Relaxed structures: amorphous Hf54Si33Al13 oxynitride with 17% N

A learned potential made each cell by melting and quenching, and DFT then relaxed it at 0 K.

A cell of the glass, with its volume free (Al5Hf19N11O53Si12), relaxed in r2SCAN+rVV10:
100
Lattice="10.7015 0 0 0 10.7015 0 0 0 10.7015" pbc="T T T"
Hf 9.111 6.873 0.083
Si 5.506 6.578 0.207
O 4.04 0.143 0.407
Hf 7.132 3.805 0.471
Hf 2.396 6.639 0.675
N 2.353 4.502 0.756
O 6.273 2.052 0.909
O 5.691 5.129 0.898
O 1.826 8.675 1.088
Hf 8.776 9.911 1.126
O 8.718 4.968 1.212
O 0.11 6.294 1.286
N 4.584 7.596 1.252
O 6.745 10.183 1.362
O 0.969 0.367 1.471
O 8.423 7.865 1.778
Hf 4.912 9.636 1.861
O 8.954 1.147 1.968
Si 10.04 5.149 2.202
Al 1.257 9.578 2.464
Hf 0.064 1.763 2.671
O 7.064 3.348 2.71
O 2.642 6.314 2.683
O 10.254 9.365 2.66
Hf 6.964 1.227 2.761
N 0.19 3.824 2.78
Hf 2.387 4.171 2.816
O 2.45 2.08 2.95
N 5.035 0.75 3.117
O 2.839 10.075 3.106
O 4.465 4.38 3.2
Hf 4.587 6.647 3.25
O 6.505 5.865 3.444
O 5.49 8.57 3.539
Si 3.424 0.876 3.593
Si 6.064 4.272 3.57
O 9.593 5.947 3.608
Hf 9.153 7.993 3.649
O 7.835 9.888 3.656
O 10.548 1.038 4.403
Si 6.656 9.159 4.53
O 1.906 4.888 4.742
O 7.666 1.658 4.834
O 0.109 7.99 4.866
O 7.56 7.834 5.001
O 3.199 1.041 5.173
N 6.324 4.042 5.218
Hf 10.542 4.95 5.333
N 4.617 6.571 5.301
Hf 6.614 6.078 5.628
O 6.047 9.959 5.716
Si 6.763 2.581 5.855
O 10.279 3.169 5.92
O 1.821 9.697 6.038
Hf 9.417 1.394 6.05
Si 0.37 8.972 6.105
O 8.692 5.365 6.268
Hf 2.979 5.755 6.261
O 9.932 10.1 6.352
Si 2.642 0.344 6.497
O 5.503 1.856 6.544
O 0.879 5.697 6.905
O 7.85 2.824 7.109
O 1.685 1.459 7.222
O 3.862 4.368 7.202
O 7.936 0.294 7.55
O 0.189 8.19 7.524
O 6.736 6.221 7.648
O 2.96 7.452 7.592
Hf 5.784 10.589 7.579
O 3.771 10.651 7.561
Hf 8.129 4.62 8.129
O 10 1.451 8.167
Hf 4.989 3.115 8.248
O 8.233 8.274 8.167
N 5.545 8.586 8.395
Hf 9.45 9.788 8.487
Si 0.845 1.184 8.586
Al 0.605 5.542 8.634
Si 6.877 7.569 8.618
Al 1.568 8.346 8.594
Si 4.086 7.863 8.732
Al 7.946 1.516 8.977
O 1.436 4.08 8.968
N 0.921 10.204 8.976
N 6.062 1.331 9.05
O 9.586 5.622 9.116
O 6.352 4.253 9.153
O 1.256 6.874 9.608
O 3.046 8.795 9.593
O 8.425 3.114 9.702
O 4.295 6.505 9.693
N 3.852 2.759 9.848
O 8.628 0.208 10.049
O 1.461 1.821 10.004
Si 2.325 3.409 10.134
N 7.035 6.958 10.208
O 9.712 8.714 10.385
Al 5.016 1.494 10.51
Hf 2.121 10.401 10.638

A cell of the glass, with its volume free (Al5Hf20N11O55Si12), relaxed in r2SCAN+rVV10:
103
Lattice="10.7983 0 0 0 10.7983 0 0 0 10.7983" pbc="T T T"
O 0.707 5.831 0.144
O 8.56 6.149 0.296
Hf 10.132 4.453 0.526
O 1.278 0.773 0.64
O 4.786 2.788 0.692
O 10.654 9.133 0.693
Si 4.64 6.668 0.956
N 10.273 2.455 1.128
O 2.18 3 1.173
N 6.109 5.802 1.263
N 3.559 5.431 1.403
O 4.779 8.288 1.394
O 7.167 1.879 1.47
Al 5.073 4.32 1.572
O 3.685 0.644 1.725
Si 7.706 5.846 1.736
O 2.104 9.063 1.686
Si 0.959 1.997 1.793
Si 2.324 4.493 2.041
N 8.771 4.562 2.123
Si 0.496 8.878 2.154
Hf 5.273 1.598 2.416
N 0.689 4.626 2.452
Hf 8.578 2.543 2.639
O 0.303 7.422 2.693
Hf 3.667 9.446 2.946
O 8.194 6.732 3.027
O 5.572 3.612 3.077
O 5.73 10.492 3.063
O 9.093 0.755 3.27
O 2.95 3.758 3.407
Hf 10.164 5.907 3.405
O 0.223 9.903 3.356
N 0.813 1.832 3.486
O 3.383 7.699 3.776
Si 10.559 0.543 3.89
O 6.759 8.418 4.101
O 4.629 1.824 4.334
O 2.753 10.481 4.327
Si 6.344 9.888 4.433
O 7.795 2.789 4.564
Hf 1.276 3.714 4.621
Al 4.417 3.693 4.601
O 1.694 5.743 4.795
Al 7.727 7.185 4.779
O 10.105 4.517 4.855
O 4.343 5.447 4.859
Si 3.157 6.542 4.909
O 9.486 7.514 5.048
O 5.022 9.834 5.445
O 10.291 0.602 5.527
O 7.361 10.658 5.475
Hf 3.656 0.754 5.666
Si 7.274 3.814 5.728
N 7.497 5.522 5.738
O 3.053 3.072 5.888
O 0.895 8.925 6.122
O 5.729 3.411 6.184
Si 10.342 8.065 6.318
O 3.169 7.305 6.355
Hf 8.539 1.187 6.618
O 0.598 3.491 6.628
O 7.028 7.855 6.702
Hf 9.839 4.765 6.85
N 8.304 3.269 7.031
O 2.175 0.939 7.07
O 10.652 6.655 7.106
Hf 0.589 10.63 7.115
O 5.143 0.862 7.17
Si 6.82 6.285 7.176
O 9.531 9.206 7.23
Hf 6.173 9.806 7.214
O 5.32 5.943 7.63
Al 5.303 2.521 7.731
Hf 2.219 3.322 7.839
O 10.029 1.256 7.95
N 7.575 0.162 8.236
Hf 3.726 6.978 8.164
O 4.807 8.86 8.339
O 2.38 5.313 8.354
N 7.833 5.746 8.497
O 3.895 2.642 8.769
Al 7.917 3.89 8.765
O 10.372 4.634 8.87
O 6.482 2.871 8.989
Hf 0.689 6.366 9.109
O 2.011 7.944 9.207
Hf 8.973 9.569 9.212
O 0.348 10.307 9.18
O 9.723 7.575 9.361
O 1.489 2.359 9.456
Si 8.219 6.942 9.68
N 7.303 8.384 9.819
Hf 10.513 1.512 10.009
O 8.798 2.999 10.016
O 3.334 10.451 10.055
Hf 7.233 1.37 10.207
O 4.5 7.055 10.161
Hf 5.347 9.056 10.3
O 8.922 0.306 10.527
Hf 1.663 9.474 10.483
O 5.795 0.157 10.692
Hf 3.265 1.624 10.654

A cell of the glass, with its volume free (Al5Hf20N11O55Si12), relaxed in r2SCAN+rVV10:
103
Lattice="10.909 0 0 0 10.909 0 0 0 10.909" pbc="T T T"
O 9.385 2.427 0.144
O 4.321 4.038 0.07
O 5.802 6.169 0.101
Hf 9.471 7.712 0.099
N 1.339 1.875 0.268
O 7.068 3.741 0.279
O 3.038 6.445 0.256
O 0.757 8.065 0.311
N 7.908 0.144 0.397
O 3.782 0.681 0.496
Hf 10.383 0.712 0.608
O 8.289 6.133 0.59
O 7.667 8.493 0.949
Si 2.404 1.001 1.258
Hf 7.585 1.975 1.348
O 10.381 4.546 1.315
Al 6.825 6.953 1.426
O 9.931 9.429 1.409
O 5.136 7.863 1.564
O 1.174 10.832 1.685
Hf 3.398 4.829 1.769
Al 8.298 9.948 1.998
Hf 0.885 8.93 2.27
O 9.16 0.799 2.42
O 6.123 1.439 2.53
O 1.62 4.3 2.516
O 2.779 8.618 2.454
O 2.833 1.461 2.723
Si 10.877 4.242 2.779
Si 4.143 7.89 2.821
O 8.361 3.266 2.862
O 7.025 6.188 2.99
N 4.319 3.698 3.09
O 3.854 6.304 3.164
O 0.118 7.533 3.436
O 0.017 2.709 3.47
O 8.037 9.426 3.654
Al 9.283 1.9 3.812
O 10.083 5.103 3.897
Hf 2.21 2.745 4.003
O 4.854 8.666 4.038
Hf 8.042 4.93 4.066
Hf 5.645 2.142 4.3
O 0.652 9.708 4.505
O 7.73 1.841 4.776
Hf 4.266 4.901 4.828
O 6.247 4.04 4.932
O 2.219 4.761 4.911
Si 0.101 8.13 4.933
O 9.964 0.859 5.215
Si 8.016 8.985 5.219
O 3.839 2.769 5.262
N 1.747 1.186 5.433
O 6.88 7.764 5.44
Si 0.492 0.123 5.511
Si 5.295 8.032 5.453
O 4.277 6.814 5.803
N 9.546 8.364 5.751
O 4.983 0.824 5.927
O 1.189 7.484 5.98
N 8.212 5.137 6.149
N 7.465 10.189 6.321
Hf 8.316 1.069 6.574
Hf 1.224 5.038 6.575
O 4.819 9.014 6.659
Hf 3.145 1.522 6.825
O 10.552 3.809 6.802
O 4.721 4.539 6.858
Al 5.749 10.503 6.916
O 0.295 10.382 7.077
O 2.379 3.457 7.21
Hf 6.701 4.191 7.162
O 6.972 2.306 7.31
Si 9.409 4.871 7.269
O 10.411 6.166 7.518
Hf 3.071 7.832 7.472
Hf 10.237 8.168 7.726
O 3.241 10.65 7.939
N 2.438 5.894 8.009
O 9.371 0.858 8.294
Si 10.9 0.418 8.447
O 0.969 1.722 8.478
Hf 3.664 4.31 8.551
O 8.609 4.443 8.646
N 1.256 8.122 8.675
O 6.019 10.876 8.651
O 5.774 4.506 9.008
O 4.201 7.517 8.958
O 3.387 2.182 9.092
N 8.865 8.479 9.234
Si 1.819 2.469 9.696
Hf 4.189 10.689 9.71
O 1.759 4.123 9.772
Hf 1.491 6.252 9.857
Hf 7.286 9.77 9.915
N 0.211 10.435 9.86
Si 1.304 9.156 10.011
O 10.427 6.035 10.142
O 5.437 9.171 10.384
O 2.839 9.348 10.459
Si 5.802 4.587 10.616
Hf 9.134 4.464 10.701
Al 4.48 7.61 10.721

A cell of the glass, with its volume free (Al5Hf19N11O53Si12), relaxed in r2SCAN+rVV10:
100
Lattice="10.654 0 0 0 10.654 0 0 0 10.654" pbc="T T T"
O 4.019 2.038 0.311
N 4.579 9.009 0.279
O 7.8 9.163 0.343
O 1.489 1.219 0.528
Al 10.301 1.356 0.526
Si 7.15 1.973 0.488
N 6.33 6.758 0.521
O 2.085 7.079 0.595
Si 1.269 8.491 0.645
Al 2.347 2.785 0.824
O 8.849 5.169 0.793
O 6.148 0.749 0.906
N 10.262 8.271 0.968
N 6.346 3.352 1.094
O 8.538 1.433 1.155
Hf 4.139 7.103 1.367
Hf 6.211 9.412 1.532
O 4.475 5.021 1.636
O 2.087 9.572 1.579
O 1.517 4.152 1.784
Hf 6.986 5.365 1.767
Hf 10.146 4.176 2.096
O 10.585 2.097 2.284
Hf 5.074 1.972 2.442
N 2.985 2.207 2.6
Hf 1.574 0.622 2.827
O 10.317 10.392 2.845
O 8.112 6.872 2.866
Hf 9.385 8.619 2.934
N 5.218 8.06 3.046
O 7.853 9.881 2.994
O 4.983 10.642 2.965
O 8.524 3.528 3.13
O 2.965 6.578 3.054
Hf 8.768 1.188 3.233
Hf 3.043 4.245 3.261
O 10.494 5.621 3.351
O 6.82 1.737 3.679
O 4.959 3.505 3.845
O 0.878 7.928 3.843
O 6.485 5.527 3.885
O 2.975 9.416 3.916
Si 4.667 9.418 3.993
Si 2.497 7.817 4.092
Si 7.994 6.438 4.509
O 1.201 0.994 4.639
Hf 6.924 3.563 4.593
Si 0.044 6.663 4.574
O 2.161 3.836 4.9
N 9.298 7.58 4.929
Hf 5.148 6.861 5.035
O 9.208 1.377 5.181
O 8.502 5.024 5.255
N 3.237 7.293 5.458
N 5.34 9.141 5.5
O 0.918 6.021 5.706
O 7.056 7.034 5.806
Hf 1.784 2.239 5.987
O 3.593 1.554 6.275
O 4.772 5.315 6.429
Si 9.613 0.846 6.626
N 6.844 3.688 6.65
O 9.255 9.923 6.921
O 0.54 0.75 7.116
Al 8.094 5.02 7.078
Hf 8.483 8.033 7.1
Si 5.413 9.371 7.147
Al 2.836 7.574 7.173
O 1.396 8.542 7.192
O 0.807 3.372 7.31
Si 5.44 4.184 7.389
O 9.554 6.228 7.357
Hf 0.7 5.262 7.485
O 5.422 0.269 7.656
Si 4.216 1.347 7.733
O 8.975 1.813 7.714
O 4.323 8.302 7.907
O 6.715 8.731 7.922
O 2.409 6.14 8.118
O 4.632 2.896 8.191
Hf 0.426 9.719 8.28
O 7.501 6.443 8.379
O 8.863 4.302 8.566
O 3.139 0.648 8.733
O 5.669 4.954 8.846
Si 8.901 2.739 9.005
N 9.54 8.249 9
Hf 5.729 7.124 9.262
O 7.454 2.252 9.59
O 0.444 5.648 9.586
Hf 9.205 6.182 9.647
Al 2.25 5.814 9.908
O 1.682 9.262 9.865
O 10.063 2.727 10.129
O 4.036 6.23 10.066
O 9.977 10.583 10.115
O 2.683 4.072 10.214
Hf 4.722 4.052 10.409
Si 9.295 9.117 10.452
Hf 3.259 10.588 10.579

A cell of the glass, with its volume free (Al3Hf20N11O52Si12), relaxed in r2SCAN+rVV10:
98
Lattice="10.7358 0 0 0 10.7358 0 0 0 10.7358" pbc="T T T"
O 1.891 4.221 0.118
O 9.866 0.701 0.616
O 5.038 8.342 0.637
O 1.97 9.505 0.583
O 7.127 1.764 0.732
Si 3.581 1.325 0.825
O 9.974 4.199 0.782
Si 8.537 4.978 0.762
O 3.12 6.293 0.894
O 8.582 6.594 0.895
N 4.365 2.775 1.073
O 5.548 5.291 1.063
O 10.422 8.772 1.108
O 4.315 10.687 1.373
O 7.28 9.842 1.471
Hf 1.715 7.661 1.579
Hf 3.425 4.463 1.777
Hf 0.612 10.646 1.841
O 2.235 1.291 1.857
Hf 8.614 8.291 1.948
O 7.868 4.556 2.242
Hf 7.858 0.88 2.424
Hf 5.348 9.288 2.398
O 0.703 6.412 2.688
O 6.624 7.671 2.846
Hf 6.181 5.719 2.913
O 3.491 8.008 2.927
N 1.956 3.751 3.005
O 9.487 10.323 3.027
O 6.157 0.481 3.341
Si 2.038 2.119 3.341
N 1.34 9.298 3.281
O 0.566 1.405 3.571
N 4.481 4.903 3.556
O 8.355 2.188 3.793
Al 8.429 3.903 3.767
O 9.326 7.868 3.778
Si 2.837 9.042 4.049
O 4.177 9.977 4.048
Hf 0.903 5.112 4.083
Al 10.454 9.223 4.126
O 10.056 3.942 4.247
Al 4.859 0.777 4.524
N 3.295 1.816 4.492
O 7.154 4.776 4.61
O 2.619 6.015 5.091
Si 4.048 5.177 5.173
Hf 9.969 1.903 5.365
O 7.601 9.024 5.595
O 5.281 6.142 5.734
O 2.623 8.897 5.678
O 0.067 8.855 5.799
O 8.515 0.682 5.927
O 1.423 3.34 5.931
N 10.7 6.103 5.905
O 5.801 0.477 6.049
Si 2.911 2.573 6.001
Hf 9.084 7.656 6.009
Si 6.685 5.365 6.105
O 0.589 0.767 6.24
N 3.993 3.865 6.38
Si 7.339 10.423 6.363
Hf 1.555 7.272 6.457
O 7.855 6.275 6.567
O 9.566 3.193 6.789
O 3.089 1.352 7.1
O 6.42 4.289 7.237
Hf 0.203 4.501 7.159
Hf 1.682 10.33 7.298
O 2.02 5.725 7.643
Si 4.961 3.895 7.884
Hf 4.951 0.577 8.009
N 9.26 8.062 8.037
N 7.051 10.059 8.015
O 1.269 8.452 8.102
O 3.512 9.898 8.213
Si 7.764 8.568 8.643
N 5.389 2.442 8.715
O 8.736 1.273 9.117
O 0.156 4.873 9.138
O 6.653 7.469 9.062
O 0.311 10.599 9.062
N 4.523 4.893 9.249
O 3.607 7.535 9.431
Hf 2.38 5.867 9.596
Hf 10.558 8.569 9.569
Si 10.179 1.093 9.761
O 0.375 2.396 9.788
O 5.472 10.601 9.856
Hf 7.406 0.181 10.126
O 3.09 0.869 10.105
O 8.455 9.153 10.105
Hf 5.269 6.661 10.178
Hf 3.714 9.549 10.233
O 7.583 4.452 10.333
Si 0.373 3.889 10.404
O 0.956 7.086 10.41
Hf 5.86 3.363 10.511

A cell of the glass, with its volume free (Al5Hf19N11O53Si12), relaxed in r2SCAN+rVV10:
100
Lattice="10.7853 0 0 0 10.7853 0 0 0 10.7853" pbc="T T T"
Hf 0.124 4.75 0.053
O 1.994 5.502 0.18
Hf 4.185 1.099 0.444
N 6.557 6.873 0.546
O 6.096 0.908 0.718
O 10.251 0.435 0.897
O 7.583 4.284 1.045
O 9.387 6.032 1.095
N 3.509 7.537 1.119
O 10.151 8.476 1.098
O 4.85 4.691 1.224
Si 2.555 8.965 1.162
Si 7.755 5.903 1.261
O 10.464 3.423 1.381
O 3.278 10.346 1.622
Al 10.096 1.86 1.967
O 3.719 1.952 2.192
Al 10.555 9.955 2.162
Hf 5.324 6.735 2.335
O 1.382 9.011 2.387
O 2.023 3.837 2.498
O 8.532 1.928 2.724
N 7.479 6.507 2.832
Hf 9.564 7.217 2.834
Hf 4.05 3.853 2.892
O 0.685 6.311 2.983
O 0.35 0.736 3.072
O 9.405 9.228 3.356
O 5.989 2.868 3.469
Si 1.416 4.94 3.488
Hf 3.026 0.733 3.7
Si 7.595 2.695 3.735
Hf 2.353 7.876 3.801
O 5.326 5.346 3.869
O 2.916 5.56 3.895
N 4.438 7.784 3.944
O 8.222 4.061 4.416
O 4.875 0.437 4.489
O 2.869 9.691 4.533
O 3.683 2.777 4.603
Al 0.193 0.775 4.824
O 0.767 4.24 4.814
N 9.236 6.929 4.804
Hf 7.384 6.083 4.924
Al 5.385 2.065 5.037
O 7.24 1.651 5.068
O 1.771 1.426 5.17
O 9.739 1.911 5.323
O 6.832 8.347 5.297
Hf 8.846 8.894 5.374
Hf 4.924 9.29 5.356
O 1.863 7.23 5.54
O 0.051 9.959 5.478
Hf 4.139 6.198 5.552
Hf 9.768 4.093 6.031
Si 8.438 1.342 6.232
Hf 2.346 3.212 6.162
O 5.793 5.539 6.362
N 5.106 2.75 6.732
O 4.198 7.915 6.704
N 8.594 10.569 6.702
O 2.797 5.149 6.759
N 8.235 5.255 6.773
O 8.281 2.717 7.146
O 0.453 3.081 7.052
O 4.369 10.463 7.085
O 9.656 8.1 7.208
O 10.737 5.556 7.282
Hf 6.638 4.001 7.428
Hf 1.472 6.793 7.413
Hf 10.595 9.958 7.524
O 1.594 8.92 7.685
O 2.422 2.092 7.874
Hf 4.438 1.484 8.195
Hf 9.032 6.432 8.21
Hf 3.546 9.122 8.396
Si 0.838 2.295 8.458
N 10.747 0.909 8.67
O 7.151 6.891 8.721
O 6.246 1.145 8.886
O 2.707 7.149 9.036
N 6.438 4.12 9.479
O 5.054 8.359 9.476
O 10.147 9.35 9.473
O 3.586 0.006 9.591
O 0.815 3.391 9.612
O 9.091 4.669 9.632
O 10.753 6.858 9.653
Si 5.98 7.099 9.79
O 4.556 5.812 9.868
Al 9.704 0.235 10.032
N 4.121 2.781 10.069
Si 7.097 0.931 10.228
O 8.062 10.477 10.155
Si 7.877 3.778 10.305
O 8.221 2.186 10.355
Si 4.964 4.19 10.376
Si 0.066 8.294 10.431
Si 3.114 6.534 10.504
O 1.605 8.913 10.622
